Relaxed structures: Imma SiB3(010) on P4/nmm LaSF(001)

2 cells of SiB3(010) on 6 of LaSF(001), with [100] along [100]; the film is strained by −2.3% and −3.3% in the plane and +1.1% along its normal. The learned potential PET-MAD placed the film on the substrate, for up to three pairs of terminations. DFT then relaxed up to 6 Å on each side of the interface, with the rest of the substrate held and the rest of the film rigid, and the same atoms of each slab alone.

The interface (192 B, 36 F, 36 La, 36 S and 64 Si atoms), relaxed in r2SCAN+rVV10:
364
Lattice="8.0772 0 0 0 12.1158 0 0 0 60.48" pbc="T T F"
S 2.022 0.001 7.662
S 6.06 0.001 7.662
S 2.022 4.04 7.662
S 6.06 4.04 7.662
S 2.022 8.078 7.662
S 6.06 8.078 7.662
La 0.004 2.014 8.557
La 4.043 2.014 8.557
La 0.004 6.053 8.557
La 4.043 6.053 8.557
La 0.004 10.092 8.557
La 4.043 10.092 8.557
F 2.022 2.016 10.173
F 6.06 2.016 10.173
F 0.006 4.034 10.175
F 4.044 4.034 10.175
F 2.022 6.054 10.173
F 6.06 6.054 10.173
F 0.006 8.072 10.175
F 4.044 8.072 10.175
F 2.022 10.093 10.173
F 6.06 10.093 10.173
F 0.006 12.111 10.175
F 4.044 12.111 10.175
La 2.022 4.037 11.779
La 6.06 4.037 11.779
La 2.022 8.076 11.779
La 6.06 8.076 11.779
La 2.022 12.114 11.779
La 6.06 12.114 11.779
S 0 2.019 12.602
S 4.039 2.019 12.602
S 0 6.058 12.602
S 4.039 6.058 12.602
S 0 10.097 12.602
S 4.039 10.097 12.602
S 2.019 0 14.708
S 6.058 0 14.708
S 2.019 4.039 14.708
S 6.058 4.039 14.708
S 2.019 8.077 14.708
S 6.058 8.077 14.708
La 0 2.019 15.53
La 4.039 2.019 15.53
La 0 6.058 15.53
La 4.039 6.058 15.53
La 0 10.097 15.53
La 4.039 10.097 15.53
F 0 0 17.121
F 4.039 0 17.121
F 2.019 2.019 17.121
F 6.058 2.019 17.121
F 0 4.039 17.121
F 4.039 4.039 17.121
F 2.019 6.058 17.121
F 6.058 6.058 17.121
F 0 8.077 17.121
F 4.039 8.077 17.121
F 2.019 10.097 17.121
F 6.058 10.097 17.121
La 2.019 0 18.713
La 6.058 0 18.713
La 2.019 4.039 18.713
La 6.058 4.039 18.713
La 2.019 8.077 18.713
La 6.058 8.077 18.713
S 0 2.019 19.535
S 4.039 2.019 19.535
S 0 6.058 19.535
S 4.039 6.058 19.535
S 0 10.097 19.535
S 4.039 10.097 19.535
S 2.019 0 21.64
S 6.058 0 21.64
S 2.019 4.039 21.64
S 6.058 4.039 21.64
S 2.019 8.077 21.64
S 6.058 8.077 21.64
La 0.003 2.024 22.433
La 4.063 2.03 22.448
La 4.034 10.069 22.418
La 4.041 6.061 22.47
La 8.058 6.063 22.512
La 8.063 10.071 22.497
F 2.061 2.026 23.897
F 8.044 12.107 23.932
F 6.077 2.03 24.025
F 8.049 4.058 24.031
F 4.099 12.027 23.996
F 4.097 4.119 24.073
F 2.076 6.106 24.147
F 5.959 6.078 24.115
F 0.006 8.042 24.1
F 2.107 9.986 24.097
F 5.914 10.043 24.089
F 3.97 8.039 24.326
La 2.088 12.077 25.464
La 5.991 0.01 25.593
La 2.065 4.012 25.561
La 6.057 3.972 25.75
La 1.978 8.042 25.847
La 5.952 8.063 25.844
S 0.133 1.872 26.135
S 7.943 10.133 26.187
S 4.002 1.98 26.333
S 7.931 6.058 26.361
S 4.001 10.278 26.846
S 4.036 5.896 26.858
Si 0.848 11.106 28.024
Si 0.817 5.006 28.079
Si 0.363 2.616 28.199
Si 0.516 8.972 28.871
Si 6.329 8.19 29.134
Si 3.863 11.205 29.139
Si 6.288 2.231 29.235
Si 3.905 5.243 29.164
B 2.102 2.216 29.49
B 7.701 5.206 29.647
B 2.262 8.184 29.559
B 7.624 11.296 29.551
B 4.123 2.208 29.713
B 5.882 5.202 29.808
B 4.103 8.242 29.799
B 5.841 11.251 29.769
B 3.088 0.811 29.989
B 3.096 3.575 30.062
B 3.14 6.817 30.134
B 3.137 9.623 30.146
B 6.806 0.564 30.18
B 6.865 6.613 30.21
B 6.83 9.855 30.222
B 6.836 3.81 30.284
B 0.284 0.104 30.896
B 1.543 1.231 30.864
B 1.547 3.134 30.919
B 1.594 7.228 30.943
B 1.578 9.157 30.913
B 0.285 10.341 30.934
B 0.297 4.272 30.999
B 0.309 6.144 30.977
B 5.532 0.061 31.232
B 4.36 1.242 31.161
B 4.371 3.115 31.205
B 4.409 7.315 31.24
B 5.537 4.305 31.295
B 5.57 6.141 31.269
B 4.394 9.161 31.266
B 5.544 10.338 31.28
B 2.883 0.773 31.893
B 7.028 0.546 31.964
B 2.891 3.549 31.955
B 7.048 6.607 32.012
B 2.933 6.823 31.975
B 2.894 9.617 31.981
B 7.045 9.896 32.019
B 7.027 3.847 32.054
B 1.956 2.161 32.391
B 1.962 8.212 32.417
B 7.984 11.283 32.431
B 3.758 2.159 32.534
B 7.977 5.217 32.474
B 6.165 5.224 32.62
B 3.759 8.236 32.583
B 6.166 11.273 32.592
Si 2.887 5.163 33.049
Si 2.868 11.261 33.026
Si 7.048 2.196 33.056
Si 7.052 8.264 33.066
Si 1.083 1.816 34.253
Si 4.827 1.814 34.254
Si 0.773 5.577 34.254
Si 5.104 5.579 34.251
Si 1.083 7.874 34.253
Si 4.827 7.872 34.254
Si 0.773 11.635 34.254
Si 5.104 11.637 34.251
Si 2.945 5.191 35.447
Si 2.945 11.249 35.447
Si 6.987 2.204 35.452
Si 6.987 8.262 35.452
B 2.048 2.167 35.999
B 3.866 2.172 36.001
B 6.068 5.226 36.001
B 7.886 5.23 35.998
B 2.048 8.225 35.999
B 3.866 8.23 36.001
B 6.068 11.284 36.001
B 7.886 11.288 35.998
B 6.985 0.552 36.546
B 2.948 0.785 36.547
B 2.957 3.547 36.491
B 6.976 3.852 36.491
B 6.985 6.61 36.546
B 2.948 6.843 36.547
B 2.957 9.605 36.491
B 6.976 9.91 36.491
B 0.34 0.081 37.43
B 5.56 0.085 37.442
B 1.519 1.254 37.431
B 4.374 1.252 37.442
B 1.522 3.114 37.4
B 4.378 3.11 37.409
B 0.336 4.28 37.399
B 5.557 4.284 37.409
B 0.34 6.138 37.43
B 5.56 6.143 37.442
B 1.519 7.312 37.431
B 4.374 7.31 37.442
B 1.522 9.172 37.4
B 4.378 9.168 37.409
B 0.336 10.338 37.399
B 5.557 10.342 37.409
B 2.938 0.821 38.349
B 2.95 3.58 38.295
B 6.985 3.816 38.294
B 2.938 6.879 38.349
B 2.95 9.637 38.295
B 6.985 9.874 38.294
B 6.997 0.516 38.35
B 6.997 6.574 38.35
B 2.031 2.194 38.84
B 3.849 2.2 38.845
B 6.087 5.195 38.843
B 7.905 5.201 38.841
B 2.031 8.252 38.84
B 3.849 8.258 38.845
B 6.087 11.253 38.843
B 7.905 11.259 38.841
Si 6.979 2.164 39.387
Si 2.952 5.234 39.39
Si 6.979 8.222 39.387
Si 2.952 11.292 39.39
Si 4.812 2.549 40.591
Si 1.065 2.55 40.588
Si 0.788 4.843 40.591
Si 5.121 4.845 40.59
Si 1.065 8.608 40.588
Si 4.812 8.606 40.591
Si 0.788 10.901 40.591
Si 5.121 10.903 40.59
Si 6.984 2.162 41.784
Si 2.948 5.233 41.789
Si 6.984 8.22 41.784
Si 2.948 11.291 41.789
B 2.03 2.197 42.338
B 3.848 2.201 42.335
B 6.086 5.196 42.336
B 7.905 5.201 42.339
B 2.03 8.255 42.338
B 3.848 8.259 42.335
B 6.086 11.254 42.336
B 7.905 11.258 42.339
B 6.995 0.518 42.828
B 2.938 0.823 42.828
B 6.995 6.576 42.828
B 2.938 6.881 42.828
B 2.946 3.582 42.884
B 6.987 3.814 42.884
B 2.946 9.639 42.884
B 6.987 9.872 42.884
B 0.34 0.081 43.747
B 5.561 0.085 43.737
B 1.518 1.255 43.746
B 4.374 1.251 43.736
B 0.34 6.139 43.747
B 5.561 6.143 43.737
B 1.518 7.313 43.746
B 4.374 7.309 43.736
B 1.522 3.114 43.779
B 4.378 3.11 43.767
B 0.336 4.281 43.779
B 5.558 4.284 43.768
B 1.522 9.172 43.779
B 4.378 9.167 43.767
B 0.336 10.338 43.779
B 5.558 10.341 43.768
B 6.988 0.551 44.633
B 2.947 0.787 44.631
B 6.988 6.609 44.633
B 2.947 6.845 44.631
B 2.959 3.545 44.688
B 6.977 3.85 44.686
B 2.959 9.603 44.688
B 6.977 9.908 44.686
B 2.048 2.166 45.18
B 3.866 2.172 45.178
B 6.07 5.223 45.177
B 7.887 5.229 45.182
B 2.048 8.224 45.18
B 3.866 8.23 45.178
B 6.07 11.281 45.177
B 7.887 11.287 45.182
Si 6.99 2.205 45.727
Si 2.941 5.193 45.724
Si 6.99 8.263 45.727
Si 2.941 11.251 45.724
Si 1.083 1.816 46.927
Si 4.827 1.814 46.928
Si 0.773 5.577 46.928
Si 5.104 5.579 46.925
Si 1.083 7.874 46.927
Si 4.827 7.872 46.928
Si 0.773 11.635 46.928
Si 5.104 11.637 46.925
Si 6.962 2.204 48.12
Si 2.971 5.189 48.119
Si 6.962 8.262 48.12
Si 2.971 11.247 48.119
B 2.103 2.166 48.614
B 7.823 5.231 48.611
B 2.103 8.224 48.614
B 7.823 11.288 48.611
B 3.9 2.158 48.707
B 6.027 5.236 48.709
B 3.9 8.216 48.707
B 6.027 11.293 48.709
B 6.957 0.562 49.217
B 2.969 0.776 49.217
B 2.977 3.548 49.16
B 6.953 3.846 49.159
B 6.957 6.62 49.217
B 2.969 6.834 49.217
B 2.977 9.606 49.16
B 6.953 9.904 49.159
B 0.345 0.068 49.988
B 1.505 1.272 49.991
B 1.503 3.104 49.955
B 0.346 4.296 49.953
B 0.345 6.126 49.988
B 1.505 7.33 49.991
B 1.503 9.162 49.955
B 0.346 10.354 49.953
B 4.352 3.108 50.149
B 4.352 9.165 50.149
B 5.586 0.099 50.202
B 4.341 1.233 50.2
B 5.58 4.282 50.152
B 5.586 6.157 50.202
B 4.341 7.291 50.2
B 5.58 10.339 50.152
B 7.102 0.525 51.039
B 2.825 0.813 51.037
B 2.844 3.576 50.984
B 7.089 3.817 50.983
B 7.102 6.583 51.039
B 2.825 6.871 51.037
B 2.844 9.634 50.984
B 7.089 9.875 50.983
B 1.838 2.207 51.456
B 0.013 5.188 51.456
B 1.838 8.265 51.456
B 0.013 11.246 51.456
B 3.775 2.187 51.59
B 6.153 5.203 51.59
B 3.775 8.245 51.59
B 6.153 11.261 51.59
Si 7.736 2.17 51.921
Si 2.197 5.223 51.917
Si 7.736 8.228 51.921
Si 2.197 11.281 51.917
Si 5.408 2.598 52.842
Si 4.519 4.794 52.842
Si 5.408 8.656 52.842
Si 4.519 10.852 52.842

The strained slab of Imma SiB3(010) alone (192 B and 64 Si atoms), relaxed in r2SCAN+rVV10:
256
Lattice="8.0772 0 0 0 12.1158 0 0 0 38.4" pbc="T T F"
Si 0.5 2.584 7.034
Si 1.36 4.792 7.023
Si 0.5 8.587 7.021
Si 1.358 10.795 7.035
Si 6.285 2.131 7.875
Si 3.653 5.196 7.891
Si 6.284 8.186 7.891
Si 3.652 11.252 7.877
B 2.1 2.135 8.289
B 7.835 5.189 8.295
B 2.101 8.193 8.294
B 7.837 11.248 8.29
B 4.043 2.166 8.421
B 5.896 5.154 8.426
B 4.041 8.227 8.425
B 5.894 11.217 8.421
B 6.88 0.504 8.835
B 3.056 0.764 8.835
B 6.88 6.556 8.842
B 3.056 6.826 8.842
B 3.034 3.537 8.871
B 6.906 3.779 8.873
B 3.031 9.602 8.872
B 6.903 9.845 8.87
B 0.305 0.073 9.691
B 1.553 1.194 9.69
B 1.546 3.08 9.724
B 0.315 4.241 9.729
B 0.308 6.129 9.694
B 1.552 7.254 9.693
B 1.544 9.141 9.728
B 0.312 10.302 9.725
B 5.553 0.036 9.868
B 4.383 1.232 9.869
B 4.383 3.079 9.899
B 5.555 4.243 9.901
B 5.553 6.091 9.872
B 4.384 7.291 9.872
B 4.383 9.139 9.9
B 5.553 10.304 9.898
B 7.006 0.516 10.671
B 2.93 0.752 10.67
B 2.92 3.519 10.712
B 7.018 3.804 10.715
B 7.007 6.573 10.674
B 2.93 6.81 10.673
B 2.918 9.578 10.714
B 7.016 9.863 10.712
B 2 2.132 11.17
B 7.936 5.191 11.173
B 2 8.191 11.172
B 7.936 11.25 11.17
B 3.812 2.146 11.261
B 6.126 5.177 11.263
B 3.811 8.205 11.263
B 6.124 11.237 11.26
Si 7.027 2.166 11.76
Si 2.908 5.156 11.758
Si 7.026 8.226 11.76
Si 2.908 11.216 11.757
Si 1.084 1.782 12.961
Si 4.829 1.779 12.962
Si 0.775 5.543 12.962
Si 5.106 5.544 12.959
Si 1.084 7.84 12.961
Si 4.829 7.837 12.962
Si 0.775 11.601 12.962
Si 5.106 11.602 12.959
Si 6.989 2.17 14.16
Si 2.947 5.157 14.155
Si 6.989 8.227 14.16
Si 2.947 11.215 14.155
B 2.049 2.132 14.707
B 3.868 2.137 14.709
B 6.07 5.192 14.709
B 7.888 5.196 14.706
B 2.049 8.19 14.707
B 3.868 8.195 14.709
B 6.07 11.249 14.709
B 7.888 11.254 14.706
B 2.958 3.512 15.199
B 6.978 3.817 15.199
B 2.958 9.57 15.199
B 6.978 9.875 15.199
B 6.987 0.518 15.255
B 2.95 0.751 15.255
B 6.987 6.576 15.255
B 2.95 6.809 15.255
B 0.341 0.046 16.138
B 5.562 0.05 16.15
B 1.52 1.22 16.139
B 4.376 1.217 16.15
B 1.524 3.079 16.108
B 4.38 3.075 16.117
B 0.337 4.245 16.107
B 5.559 4.25 16.117
B 0.341 6.104 16.138
B 5.562 6.108 16.15
B 1.52 7.278 16.139
B 4.376 7.275 16.15
B 1.524 9.137 16.108
B 4.38 9.133 16.117
B 0.337 10.303 16.107
B 5.559 10.307 16.117
B 2.951 3.545 17.003
B 6.987 3.781 17.002
B 2.951 9.603 17.003
B 6.987 9.839 17.002
B 6.999 0.482 17.059
B 2.94 0.787 17.057
B 6.999 6.54 17.059
B 2.94 6.845 17.057
B 2.033 2.159 17.548
B 7.906 5.166 17.549
B 2.033 8.217 17.548
B 7.906 11.224 17.549
B 3.85 2.166 17.553
B 6.088 5.16 17.551
B 3.85 8.224 17.553
B 6.088 11.218 17.551
Si 6.981 2.13 18.095
Si 2.953 5.199 18.098
Si 6.981 8.188 18.095
Si 2.953 11.257 18.098
Si 1.067 2.515 19.296
Si 4.814 2.514 19.299
Si 0.79 4.808 19.299
Si 5.123 4.811 19.298
Si 1.067 8.573 19.296
Si 4.814 8.572 19.299
Si 0.79 10.866 19.299
Si 5.123 10.869 19.298
Si 6.986 2.128 20.492
Si 2.95 5.199 20.497
Si 6.986 8.186 20.492
Si 2.95 11.256 20.497
B 2.031 2.163 21.046
B 3.849 2.167 21.043
B 6.088 5.161 21.044
B 7.907 5.166 21.047
B 2.031 8.22 21.046
B 3.849 8.225 21.043
B 6.088 11.219 21.044
B 7.907 11.224 21.047
B 6.997 0.483 21.536
B 2.939 0.788 21.536
B 6.997 6.541 21.536
B 2.939 6.846 21.536
B 2.948 3.547 21.592
B 6.988 3.78 21.592
B 2.948 9.605 21.592
B 6.988 9.838 21.592
B 5.562 0.051 22.446
B 4.376 1.217 22.445
B 5.562 6.108 22.446
B 4.376 7.274 22.445
B 0.341 0.046 22.455
B 1.52 1.221 22.454
B 1.523 3.079 22.487
B 4.38 3.075 22.475
B 0.337 4.246 22.487
B 5.559 4.249 22.476
B 0.341 6.104 22.455
B 1.52 7.279 22.454
B 1.523 9.137 22.487
B 4.38 9.133 22.475
B 0.337 10.304 22.487
B 5.559 10.307 22.476
B 6.99 0.516 23.341
B 2.948 0.752 23.339
B 6.99 6.574 23.341
B 2.948 6.81 23.339
B 2.96 3.511 23.396
B 6.979 3.816 23.394
B 2.96 9.569 23.396
B 6.979 9.874 23.394
B 2.05 2.131 23.888
B 3.868 2.137 23.887
B 6.072 5.189 23.885
B 7.889 5.194 23.89
B 2.05 8.189 23.888
B 3.868 8.195 23.887
B 6.072 11.246 23.885
B 7.889 11.252 23.89
Si 6.992 2.17 24.435
Si 2.942 5.159 24.432
Si 6.992 8.228 24.435
Si 2.942 11.217 24.432
Si 1.084 1.782 25.635
Si 4.829 1.779 25.637
Si 0.775 5.543 25.637
Si 5.106 5.544 25.633
Si 1.084 7.84 25.635
Si 4.829 7.837 25.637
Si 0.775 11.601 25.637
Si 5.106 11.602 25.633
Si 6.964 2.169 26.828
Si 2.972 5.154 26.827
Si 6.964 8.227 26.828
Si 2.972 11.212 26.827
B 2.105 2.132 27.322
B 7.824 5.196 27.319
B 2.105 8.19 27.322
B 7.824 11.254 27.319
B 3.902 2.124 27.415
B 6.029 5.201 27.417
B 3.902 8.182 27.415
B 6.029 11.259 27.417
B 6.958 0.527 27.925
B 2.97 0.741 27.925
B 2.978 3.514 27.868
B 6.954 3.812 27.867
B 6.958 6.585 27.925
B 2.97 6.799 27.925
B 2.978 9.572 27.868
B 6.954 9.869 27.867
B 0.347 0.034 28.696
B 1.507 1.237 28.699
B 1.505 3.07 28.663
B 0.348 4.261 28.661
B 0.347 6.091 28.696
B 1.507 7.295 28.699
B 1.505 9.128 28.663
B 0.348 10.319 28.661
B 5.588 0.064 28.91
B 4.343 1.199 28.907
B 4.354 3.073 28.857
B 5.581 4.247 28.86
B 5.588 6.122 28.91
B 4.343 7.257 28.907
B 4.354 9.131 28.857
B 5.581 10.305 28.86
B 7.103 0.49 29.747
B 2.826 0.778 29.745
B 2.845 3.542 29.692
B 7.09 3.782 29.692
B 7.103 6.548 29.747
B 2.826 6.836 29.745
B 2.845 9.6 29.692
B 7.09 9.84 29.692
B 1.839 2.172 30.164
B 0.014 5.154 30.164
B 1.839 8.23 30.164
B 0.014 11.212 30.164
B 3.776 2.152 30.297
B 6.155 5.169 30.297
B 3.776 8.21 30.297
B 6.155 11.227 30.297
Si 7.737 2.135 30.63
Si 2.199 5.188 30.625
Si 7.737 8.193 30.63
Si 2.199 11.246 30.625
Si 5.409 2.564 31.55
Si 5.409 8.622 31.55
Si 4.52 4.76 31.55
Si 4.52 10.817 31.55
